Relaxed structures: Si0.75Ge0.25/Si0.875Ge0.09375Sn0.03125 on Si0.34375Ge0.65625(001)

Each layer is strained to the substrate's lattice, and an alloy is one quasirandom cell.

Bulk Si0.75Ge0.25, strained in its (001) plane (8 Ge and 24 Si atoms), relaxed in r2SCAN+rVV10:
32
Lattice="7.8842 0 0 0 7.8842 0 0 0 10.8152" pbc="T T T"
Si 0.003 0.008 0.682
Si 3.938 0.004 0.677
Si 0.023 3.936 0.655
Si 3.919 3.94 0.65
Si 5.905 0.025 2.004
Si 1.975 3.945 2.01
Ge 5.91 3.916 1.996
Si 1.979 7.882 2.017
Si 1.999 1.97 3.337
Si 5.884 1.95 3.364
Si 1.975 5.914 3.359
Ge 5.908 5.935 3.387
Ge 0.003 1.962 4.684
Si 3.937 1.988 4.705
Si 0.032 5.92 4.713
Si 3.909 5.896 4.733
Ge 3.937 0.007 6.09
Si 3.917 3.936 6.062
Ge 0.026 3.96 6.082
Ge 0.005 7.864 6.112
Si 2 3.917 7.444
Si 1.976 0.024 7.466
Ge 5.884 3.946 7.46
Si 5.908 7.881 7.482
Si 1.975 1.97 8.796
Si 5.91 1.951 8.822
Ge 1.98 5.914 8.804
Si 5.907 5.934 8.83
Si 0.01 1.969 10.138
Si 3.933 1.964 10.143
Si 3.961 5.921 10.171
Si 7.868 5.917 10.165

Bulk Si0.875Ge0.09375Sn0.03125, strained in its (001) plane (3 Ge, 28 Si and 1 Sn atoms), relaxed in r2SCAN+rVV10:
32
Lattice="7.8842 0 0 0 7.8842 0 0 0 10.8283" pbc="T T T"
Si 0.022 0.022 0.654
Si 0.02 3.921 0.654
Si 3.922 3.944 0.674
Ge 3.922 7.882 0.677
Si 5.917 3.832 1.939
Si 5.943 0.111 1.961
Si 1.967 3.939 2.042
Si 1.943 0.004 2.063
Si 1.968 1.975 3.389
Si 5.917 1.976 3.383
Si 1.963 5.91 3.4
Sn 5.92 5.909 3.395
Si 0.007 1.975 4.735
Si 3.935 1.971 4.73
Si 0.114 5.91 4.839
Si 3.827 5.914 4.833
Si 0.022 0.017 6.109
Si 3.92 0.021 6.113
Si 0.022 3.925 6.108
Si 3.919 3.921 6.112
Si 5.916 0.019 7.42
Si 5.92 3.922 7.414
Si 1.968 0.016 7.467
Si 1.963 3.924 7.462
Si 1.942 1.973 8.772
Si 5.94 1.974 8.768
Si 1.968 5.908 8.798
Ge 5.917 5.908 8.794
Si 0.02 1.972 10.123
Ge 3.921 1.998 10.102
Si 0.023 5.913 10.171
Si 3.919 5.889 10.153

A superlattice of the two layers (15 Ge, 79 Si and 2 Sn atoms), relaxed in r2SCAN:
96
Lattice="7.8842 0 0 0 7.8842 0 0 0 32.4652" pbc="T T T"
Si 0.027 0.03 0.7
Si 3.914 0.02 0.671
Si 0.055 3.915 0.681
Si 3.885 3.923 0.652
Si 1.983 0.03 2.048
Si 5.9 0.021 1.986
Ge 5.903 3.922 1.976
Si 1.979 3.913 2.053
Si 5.878 1.951 3.349
Si 2.004 1.968 3.392
Si 1.978 5.917 3.36
Ge 5.906 5.936 3.38
Si 3.952 1.988 4.726
Ge 7.872 1.961 4.696
Si 0.031 5.921 4.712
Si 3.911 5.898 4.737
Ge 3.944 0.004 6.102
Si 3.923 3.939 6.072
Ge 0.022 3.963 6.09
Ge -0.001 7.861 6.122
Si 2.001 3.918 7.45
Si 1.977 0.025 7.472
Ge 5.884 3.95 7.475
Si 5.909 7.879 7.497
Si 1.977 1.971 8.806
Si 5.91 1.95 8.834
Ge 1.983 5.914 8.812
Si 5.907 5.936 8.841
Si 0.011 1.968 10.146
Si 3.934 1.964 10.159
Si 3.965 5.922 10.181
Si 7.866 5.918 10.169
Si 0.003 0.004 11.501
Si 3.942 0 11.508
Si 0.021 3.94 11.47
Si 3.924 3.943 11.477
Si 5.913 0.026 12.836
Ge 5.917 3.916 12.828
Si 1.969 3.957 12.818
Si 1.973 7.87 12.836
Si 1.992 1.977 14.114
Si 5.897 1.949 14.201
Si 1.966 5.908 14.195
Ge 5.92 5.937 14.222
Ge 0.042 1.968 15.513
Si 3.905 1.992 15.485
Si 0.032 5.915 15.582
Si 3.912 5.891 15.553
Si 0.034 0.002 16.906
Ge 3.906 0.027 16.876
Si 0.026 3.939 16.897
Si 3.914 3.914 16.868
Si 5.907 3.825 18.149
Si 5.932 0.116 18.171
Si 1.952 0.003 18.299
Si 1.975 3.937 18.267
Si 1.968 1.976 19.616
Si 5.916 1.975 19.599
Si 1.976 5.907 19.626
Sn 5.907 5.908 19.604
Si 0.005 1.975 20.953
Si 3.937 1.971 20.951
Si 0.111 5.909 21.045
Si 3.829 5.912 21.062
Si 0.021 0.014 22.321
Si 3.92 0.022 22.333
Si 0.021 3.927 22.321
Si 3.92 3.919 22.333
Si 5.918 0.019 23.634
Si 5.921 3.921 23.629
Si 1.966 0.015 23.681
Si 1.962 3.925 23.676
Si 1.94 1.973 24.985
Si 5.942 1.974 24.979
Si 1.966 5.908 25.012
Ge 5.917 5.907 25.006
Si 0.018 1.972 26.333
Ge 3.923 1.998 26.313
Si 0.022 5.912 26.382
Si 3.919 5.887 26.365
Si 0.018 0.023 27.689
Si 0.019 3.92 27.691
Si 3.921 3.944 27.716
Ge 3.923 7.88 27.716
Si 5.945 0.11 29.003
Si 5.919 3.833 28.979
Si 1.937 0.003 29.091
Si 1.962 3.94 29.079
Si 1.964 1.969 30.416
Si 5.919 1.977 30.421
Si 1.953 5.916 30.43
Sn 5.928 5.907 30.445
Si 0.012 1.973 31.771
Si 3.928 1.968 31.753
Si 0.125 5.914 31.896
Si 3.815 5.918 31.854
